Relaxed structures: MgY3N

Biaxial strain was applied to MgY3N in the (001) plane. Positive strain is tensile. Indices refer to the conventional cell of the ordered crystal (Pm-3m). The atoms and the rest of the lattice relaxed, so that the only stress is the imposed one.

MgY3N (Pm-3m), relaxed in optB86b-vdW (VASP):
{"group": "Pm-3m", "cell": {"a": 4.844}, "sites": [["Mg", "1a", 0, 0, 0], ["N", "1b", 0.5, 0.5, 0.5], ["Y", "3c", 0, 0.5, 0.5]]}

MgY3N (Pm-3m), relaxed in SCAN (VASP):
{"group": "Pm-3m", "cell": {"a": 4.866}, "sites": [["Mg", "1a", 0, 0, 0], ["N", "1b", 0.5, 0.5, 0.5], ["Y", "3c", 0, 0.5, 0.5]]}

MgY3N (Pm-3m), relaxed in WC (SIESTA):
{"group": "Pm-3m", "cell": {"a": 4.833}, "sites": [["Mg", "1a", 0, 0, 0], ["N", "1b", 0.5, 0.5, 0.5], ["Y", "3c", 0, 0.5, 0.5]]}

MgY3N (Pm-3m), -3% biaxial strain in the (001) plane, relaxed in r2SCAN (our DFT code):
{"group": "P4/mmm", "cell": {"a": 4.733, "c": 4.982}, "sites": [["Mg", "1a", 0, 0, 0], ["N", "1d", 0.5, 0.5, 0.5], ["Y", "1c", 0.5, 0.5, 0], ["Y", "2e", 0, 0.5, 0.5]]}

MgY3N (Pm-3m), -3% biaxial strain in the (001) plane, relaxed in PBEsol (our DFT code):
{"group": "P4/mmm", "cell": {"a": 4.678, "c": 4.92}, "sites": [["Mg", "1a", 0, 0, 0], ["N", "1d", 0.5, 0.5, 0.5], ["Y", "1c", 0.5, 0.5, 0], ["Y", "2e", 0, 0.5, 0.5]]}

MgY3N (Pm-3m), -3% biaxial strain in the (001) plane, relaxed in optB86b-vdW (VASP):
{"group": "P4/mmm", "cell": {"a": 4.699, "c": 4.941}, "sites": [["Mg", "1a", 0, 0, 0], ["N", "1d", 0.5, 0.5, 0.5], ["Y", "1c", 0.5, 0.5, 0], ["Y", "2e", 0, 0.5, 0.5]]}

MgY3N (Pm-3m), -3% biaxial strain in the (001) plane, relaxed in SCAN (VASP):
{"group": "P4/mmm", "cell": {"a": 4.72, "c": 4.979}, "sites": [["Mg", "1a", 0, 0, 0], ["N", "1d", 0.5, 0.5, 0.5], ["Y", "1c", 0.5, 0.5, 0], ["Y", "2e", 0, 0.5, 0.5]]}

MgY3N (Pm-3m), -3% biaxial strain in the (001) plane, relaxed in HSE06 (our DFT code):
{"group": "P4/mmm", "cell": {"a": 4.734, "c": 4.996}, "sites": [["Mg", "1a", 0, 0, 0], ["N", "1d", 0.5, 0.5, 0.5], ["Y", "1c", 0.5, 0.5, 0], ["Y", "2e", 0, 0.5, 0.5]]}

MgY3N (Pm-3m), -1.5% biaxial strain in the (001) plane, relaxed in r2SCAN (our DFT code):
{"group": "P4/mmm", "cell": {"a": 4.807, "c": 4.931}, "sites": [["Mg", "1a", 0, 0, 0], ["N", "1d", 0.5, 0.5, 0.5], ["Y", "1c", 0.5, 0.5, 0], ["Y", "2e", 0, 0.5, 0.5]]}

MgY3N (Pm-3m), -1.5% biaxial strain in the (001) plane, relaxed in PBEsol (our DFT code):
{"group": "P4/mmm", "cell": {"a": 4.751, "c": 4.872}, "sites": [["Mg", "1a", 0, 0, 0], ["N", "1d", 0.5, 0.5, 0.5], ["Y", "1c", 0.5, 0.5, 0], ["Y", "2e", 0, 0.5, 0.5]]}

MgY3N (Pm-3m), -1.5% biaxial strain in the (001) plane, relaxed in optB86b-vdW (VASP):
{"group": "P4/mmm", "cell": {"a": 4.771, "c": 4.893}, "sites": [["Mg", "1a", 0, 0, 0], ["N", "1d", 0.5, 0.5, 0.5], ["Y", "1c", 0.5, 0.5, 0], ["Y", "2e", 0, 0.5, 0.5]]}

MgY3N (Pm-3m), -1.5% biaxial strain in the (001) plane, relaxed in SCAN (VASP):
{"group": "P4/mmm", "cell": {"a": 4.793, "c": 4.926}, "sites": [["Mg", "1a", 0, 0, 0], ["N", "1d", 0.5, 0.5, 0.5], ["Y", "1c", 0.5, 0.5, 0], ["Y", "2e", 0, 0.5, 0.5]]}

MgY3N (Pm-3m), -1.5% biaxial strain in the (001) plane, relaxed in HSE06 (our DFT code):
{"group": "P4/mmm", "cell": {"a": 4.807, "c": 4.943}, "sites": [["Mg", "1a", 0, 0, 0], ["N", "1d", 0.5, 0.5, 0.5], ["Y", "1c", 0.5, 0.5, 0], ["Y", "2e", 0, 0.5, 0.5]]}

MgY3N (Pm-3m), +1.5% biaxial strain in the (001) plane, relaxed in r2SCAN (our DFT code):
{"group": "P4/mmm", "cell": {"a": 4.953, "c": 4.822}, "sites": [["Mg", "1a", 0, 0, 0], ["N", "1d", 0.5, 0.5, 0.5], ["Y", "1c", 0.5, 0.5, 0], ["Y", "2e", 0, 0.5, 0.5]]}

MgY3N (Pm-3m), +1.5% biaxial strain in the (001) plane, relaxed in PBEsol (our DFT code):
{"group": "P4/mmm", "cell": {"a": 4.895, "c": 4.769}, "sites": [["Mg", "1a", 0, 0, 0], ["N", "1d", 0.5, 0.5, 0.5], ["Y", "1c", 0.5, 0.5, 0], ["Y", "2e", 0, 0.5, 0.5]]}

MgY3N (Pm-3m), +1.5% biaxial strain in the (001) plane, relaxed in optB86b-vdW (VASP):
{"group": "P4/mmm", "cell": {"a": 4.917, "c": 4.788}, "sites": [["Mg", "1a", 0, 0, 0], ["N", "1d", 0.5, 0.5, 0.5], ["Y", "1c", 0.5, 0.5, 0], ["Y", "2e", 0, 0.5, 0.5]]}

MgY3N (Pm-3m), +1.5% biaxial strain in the (001) plane, relaxed in SCAN (VASP):
{"group": "P4/mmm", "cell": {"a": 4.939, "c": 4.802}, "sites": [["Mg", "1a", 0, 0, 0], ["N", "1d", 0.5, 0.5, 0.5], ["Y", "1c", 0.5, 0.5, 0], ["Y", "2e", 0, 0.5, 0.5]]}

MgY3N (Pm-3m), +1.5% biaxial strain in the (001) plane, relaxed in HSE06 (our DFT code):
{"group": "P4/mmm", "cell": {"a": 4.953, "c": 4.807}, "sites": [["Mg", "1a", 0, 0, 0], ["N", "1d", 0.5, 0.5, 0.5], ["Y", "1c", 0.5, 0.5, 0], ["Y", "2e", 0, 0.5, 0.5]]}

MgY3N (Pm-3m), +3% biaxial strain in the (001) plane, relaxed in r2SCAN (our DFT code):
{"group": "P4/mmm", "cell": {"a": 5.026, "c": 4.768}, "sites": [["Mg", "1a", 0, 0, 0], ["N", "1d", 0.5, 0.5, 0.5], ["Y", "1c", 0.5, 0.5, 0], ["Y", "2e", 0, 0.5, 0.5]]}

MgY3N (Pm-3m), +3% biaxial strain in the (001) plane, relaxed in PBEsol (our DFT code):
{"group": "P4/mmm", "cell": {"a": 4.968, "c": 4.717}, "sites": [["Mg", "1a", 0, 0, 0], ["N", "1d", 0.5, 0.5, 0.5], ["Y", "1c", 0.5, 0.5, 0], ["Y", "2e", 0, 0.5, 0.5]]}

MgY3N (Pm-3m), +3% biaxial strain in the (001) plane, relaxed in optB86b-vdW (VASP):
{"group": "P4/mmm", "cell": {"a": 4.989, "c": 4.737}, "sites": [["Mg", "1a", 0, 0, 0], ["N", "1d", 0.5, 0.5, 0.5], ["Y", "1c", 0.5, 0.5, 0], ["Y", "2e", 0, 0.5, 0.5]]}

MgY3N (Pm-3m), +3% biaxial strain in the (001) plane, relaxed in SCAN (VASP):
{"group": "P4/mmm", "cell": {"a": 5.012, "c": 4.749}, "sites": [["Mg", "1a", 0, 0, 0], ["N", "1d", 0.5, 0.5, 0.5], ["Y", "1c", 0.5, 0.5, 0], ["Y", "2e", 0, 0.5, 0.5]]}

MgY3N (Pm-3m), +3% biaxial strain in the (001) plane, relaxed in HSE06 (our DFT code):
{"group": "P4/mmm", "cell": {"a": 5.027, "c": 4.754}, "sites": [["Mg", "1a", 0, 0, 0], ["N", "1d", 0.5, 0.5, 0.5], ["Y", "1c", 0.5, 0.5, 0], ["Y", "2e", 0, 0.5, 0.5]]}

MgY3N (Pm-3m), +3% biaxial strain in the (001) plane, relaxed in WC (SIESTA):
{"group": "P4/mmm", "cell": {"a": 4.978, "c": 4.728}, "sites": [["Mg", "1a", 0, 0, 0], ["N", "1d", 0.5, 0.5, 0.5], ["Y", "1c", 0.5, 0.5, 0], ["Y", "2e", 0, 0.5, 0.5]]}

MgY3N (Pm-3m), +3% biaxial strain in the (001) plane, other dimensions held, relaxed in r2SCAN (our DFT code):
{"group": "P4/mmm", "cell": {"a": 5.026, "c": 4.88}, "sites": [["Mg", "1a", 0, 0, 0], ["N", "1d", 0.5, 0.5, 0.5], ["Y", "1c", 0.5, 0.5, 0], ["Y", "2e", 0, 0.5, 0.5]]}

MgY3N (Pm-3m), +3% biaxial strain in the (001) plane, other dimensions held, relaxed in PBEsol (our DFT code):
{"group": "P4/mmm", "cell": {"a": 4.968, "c": 4.823}, "sites": [["Mg", "1a", 0, 0, 0], ["N", "1d", 0.5, 0.5, 0.5], ["Y", "1c", 0.5, 0.5, 0], ["Y", "2e", 0, 0.5, 0.5]]}

MgY3N (Pm-3m), +3% biaxial strain in the (001) plane, other dimensions held, relaxed in optB86b-vdW (VASP):
{"group": "P4/mmm", "cell": {"a": 4.989, "c": 4.844}, "sites": [["Mg", "1a", 0, 0, 0], ["N", "1d", 0.5, 0.5, 0.5], ["Y", "1c", 0.5, 0.5, 0], ["Y", "2e", 0, 0.5, 0.5]]}

MgY3N (Pm-3m), +3% biaxial strain in the (001) plane, other dimensions held, relaxed in SCAN (VASP):
{"group": "P4/mmm", "cell": {"a": 5.012, "c": 4.866}, "sites": [["Mg", "1a", 0, 0, 0], ["N", "1d", 0.5, 0.5, 0.5], ["Y", "1c", 0.5, 0.5, 0], ["Y", "2e", 0, 0.5, 0.5]]}

MgY3N (Pm-3m), +3% biaxial strain in the (001) plane, other dimensions held, relaxed in HSE06 (our DFT code):
{"group": "P4/mmm", "cell": {"a": 5.027, "c": 4.88}, "sites": [["Mg", "1a", 0, 0, 0], ["N", "1d", 0.5, 0.5, 0.5], ["Y", "1c", 0.5, 0.5, 0], ["Y", "2e", 0, 0.5, 0.5]]}
